Relaxed structures: Pm-3m Ca3BiN(110) on P3221 SiO2(01-11)

2 cells of Ca3BiN(110) on 2 of SiO2(01-11), with [001] along [2-1-10]; the film is strained by −0.1% and −0.8% in the plane and +0.3% along its normal. The learned potential PET-MAD placed the film on the substrate, for up to three pairs of terminations. DFT then relaxed up to 6 Å on each side of the interface, with the rest of the substrate held and the rest of the film rigid, and the same atoms of each slab alone.

The interface (14 Bi, 42 Ca, 14 N, 72 O and 36 Si atoms), relaxed in r2SCAN+rVV10:
178
Lattice="4.874 0 0 0 13.6808 0 0 0 57.6" pbc="T T F"
O 3.545 5.478 7.042
O 1.108 12.318 7.042
O 1.809 3.472 7.841
O 4.245 10.313 7.841
Si 2.731 4.816 8.156
Si 0.294 11.656 8.156
O 4.761 1.616 8.306
O 2.324 8.456 8.306
Si 1.31 2.265 8.727
Si 3.747 9.106 8.727
O 2.303 0.99 8.855
O 1.646 5.864 8.945
O 4.74 7.83 8.855
O 4.083 12.705 8.945
Si 3.807 0.562 9.012
Si 1.37 7.403 9.012
O 3.58 4.306 9.514
O 1.143 11.146 9.514
O 1.1 2.708 10.287
O 3.537 9.549 10.287
O 4.152 0.84 10.958
Si 3.594 4.703 11.045
O 1.715 7.68 10.958
Si 1.157 11.543 11.045
O 4.586 5.973 11.329
O 2.149 12.813 11.329
Si 0.173 2.236 11.479
Si 2.61 9.077 11.479
O 2.179 5.136 11.68
O 4.616 11.976 11.68
O 4.017 3.386 11.908
Si 1.16 6.329 11.9
O 1.58 10.226 11.908
Si 3.597 13.17 11.9
O 1.107 1.922 12.735
O 3.544 8.762 12.735
O 1.107 6.646 13.475
O 3.544 13.487 13.475
Si 1.132 2.183 14.33
Si 3.569 9.024 14.33
O 4.112 5.115 14.479
O 1.675 11.955 14.479
O 2.092 3.444 14.651
O 4.529 10.285 14.651
Si 0.173 6.402 14.766
Si 2.61 13.242 14.766
O 4.529 2.519 14.881
O 2.092 9.36 14.881
O 1.675 0.849 15.053
O 4.112 7.689 15.053
Si 3.569 3.78 15.201
Si 1.132 10.621 15.201
O 1.107 6.158 16.056
O 3.544 12.998 16.056
O 3.544 4.042 16.797
O 1.107 10.882 16.797
Si 1.132 6.419 17.652
Si 3.569 13.259 17.652
O 1.675 2.51 17.8
O 4.112 9.351 17.8
O 4.529 0.84 17.972
O 2.092 7.68 17.972
Si 2.61 3.797 18.087
Si 0.173 10.638 18.087
O 4.529 6.755 18.202
O 2.092 13.595 18.202
O 1.675 5.085 18.375
O 4.112 11.925 18.375
Si 1.132 1.176 18.523
Si 3.569 8.016 18.523
O 3.544 3.553 19.378
O 1.107 10.393 19.378
O 1.107 1.437 20.118
O 3.544 8.277 20.118
Si 1.2 10.761 20.942
Si 3.625 3.881 20.965
O 4.588 5.154 21.233
O 2.173 12.036 21.19
O 1.69 6.836 21.328
Si 2.637 8.136 21.444
Si 0.313 1.307 21.518
O 2.161 4.231 21.546
O 4.592 11.072 21.46
O 4.239 13.679 21.531
O 4.233 2.596 21.723
O 1.749 9.455 21.705
Si 1.149 5.438 21.924
Si 3.604 12.252 21.929
O 1.445 1.265 22.689
O 3.609 8.015 22.719
O 1.013 5.512 23.532
O 3.433 12.077 23.507
Si 1.345 1.249 24.303
Si 3.631 8.198 24.308
O 4.699 1.62 24.664
O 4.665 9.367 24.693
O 4.026 4.158 24.892
Si 0.146 5.445 24.902
O 4.01 6.747 24.923
O 1.679 13.458 24.875
O 2.19 8.43 25.044
Si 2.771 12.206 24.965
O 2.299 2.254 25.169
O 1.789 10.957 25.291
Si 3.85 2.689 25.567
Si 1.108 9.548 25.659
O 3.786 12.573 26.114
O 0.952 5.514 26.25
Ca 2.616 6.821 26.892
Ca 2.288 0.382 27.132
Bi 0.262 8.898 28.139
Bi 4.646 2.169 28.161
Ca 4.674 12.19 28.154
Ca 0.238 5.383 28.428
N 2.205 12.535 28.735
N 2.723 5.641 28.775
Ca 2.572 3.836 30.126
Ca 2.351 10.693 30.069
Ca 2.544 7.239 30.313
Ca 2.44 0.331 30.396
N 2.502 9.055 31.944
N 2.458 2.199 31.961
Bi 0.09 5.614 31.987
Ca 0.048 9.08 32.032
Bi 0.001 12.446 31.996
Ca 0.04 2.228 32.05
Ca 2.481 0.508 33.698
Ca 2.481 3.928 33.698
Ca 2.481 7.348 33.698
Ca 2.481 10.768 33.698
Bi 0.044 2.218 35.428
Ca 0.044 5.638 35.428
N 2.481 5.638 35.428
Bi 0.044 9.058 35.428
Ca 0.044 12.478 35.428
N 2.481 12.478 35.428
Ca 2.481 0.508 37.157
Ca 2.481 3.928 37.157
Ca 2.481 7.348 37.157
Ca 2.481 10.768 37.157
Ca 0.044 2.218 38.886
N 2.481 2.218 38.886
Bi 0.044 5.638 38.886
Ca 0.044 9.058 38.886
N 2.481 9.058 38.886
Bi 0.044 12.478 38.886
Ca 2.481 0.508 40.615
Ca 2.481 3.928 40.615
Ca 2.481 7.348 40.615
Ca 2.481 10.768 40.615
Bi 0.044 2.218 42.345
Ca 0.044 5.638 42.345
N 2.481 5.638 42.345
Bi 0.044 9.058 42.345
Ca 0.044 12.478 42.345
N 2.481 12.478 42.345
Ca 2.481 0.508 44.074
Ca 2.481 3.928 44.074
Ca 2.481 7.348 44.074
Ca 2.481 10.768 44.074
Ca 0.045 2.232 45.785
N 2.479 2.223 45.766
Bi 0.042 5.589 45.769
Ca 0.045 9.072 45.785
N 2.479 9.063 45.766
Bi 0.042 12.429 45.769
Ca 2.482 0.423 47.375
Ca 2.482 7.263 47.375
Ca 2.483 3.829 47.67
Ca 2.483 10.67 47.67
Bi 0.045 2.126 49.202
N 2.478 5.785 49.212
Bi 0.045 8.966 49.202
N 2.478 12.625 49.212
Ca 0.045 5.467 49.252
Ca 0.045 12.308 49.252
Ca 2.479 0.67 50.574
Ca 2.479 7.51 50.574

The strained slab of Pm-3m Ca3BiN(110) alone (14 Bi, 42 Ca and 14 N atoms), relaxed in r2SCAN+rVV10:
70
Lattice="4.874 0 0 0 13.6808 0 0 0 38.4" pbc="T T F"
Ca 2.489 0.683 7.515
Ca 2.489 7.524 7.515
Ca 0.053 5.478 8.837
Ca 0.053 12.317 8.836
Bi 0.052 2.12 8.863
N 2.489 5.79 8.872
Bi 0.052 8.96 8.863
N 2.489 12.631 8.872
Ca 2.489 3.816 10.405
Ca 2.49 10.656 10.406
Ca 2.489 0.412 10.703
Ca 2.49 7.252 10.704
Ca 0.053 2.22 12.295
N 2.489 2.211 12.291
Bi 0.053 5.58 12.287
Ca 0.053 9.061 12.295
N 2.489 9.051 12.291
Bi 0.053 12.42 12.286
Ca 2.49 0.499 14.009
Ca 2.49 3.919 14.009
Ca 2.49 7.339 14.009
Ca 2.49 10.759 14.009
Bi 0.053 2.209 15.739
Ca 0.053 5.629 15.739
N 2.49 5.629 15.739
Bi 0.053 9.049 15.739
Ca 0.053 12.469 15.739
N 2.49 12.469 15.739
Ca 2.49 0.499 17.468
Ca 2.49 3.919 17.468
Ca 2.49 7.339 17.468
Ca 2.49 10.759 17.468
Ca 0.053 2.209 19.197
N 2.49 2.209 19.197
Bi 0.053 5.629 19.197
Ca 0.053 9.049 19.197
N 2.49 9.049 19.197
Bi 0.053 12.469 19.197
Ca 2.49 0.499 20.927
Ca 2.49 3.919 20.927
Ca 2.49 7.339 20.927
Ca 2.49 10.759 20.927
Bi 0.053 2.209 22.656
Ca 0.053 5.629 22.656
N 2.49 5.629 22.656
Bi 0.053 9.049 22.656
Ca 0.053 12.469 22.656
N 2.49 12.469 22.656
Ca 2.49 0.499 24.385
Ca 2.49 3.919 24.385
Ca 2.49 7.339 24.385
Ca 2.49 10.759 24.385
Ca 0.053 2.223 26.096
N 2.488 2.213 26.078
Bi 0.051 5.58 26.08
Ca 0.053 9.063 26.096
N 2.488 9.054 26.078
Bi 0.051 12.42 26.08
Ca 2.491 0.414 27.686
Ca 2.491 7.254 27.686
Ca 2.492 3.82 27.981
Ca 2.492 10.661 27.981
Bi 0.053 2.117 29.513
N 2.487 5.775 29.523
Bi 0.053 8.957 29.513
N 2.487 12.616 29.523
Ca 0.053 5.458 29.564
Ca 0.053 12.299 29.564
Ca 2.488 0.66 30.885
Ca 2.488 7.501 30.885
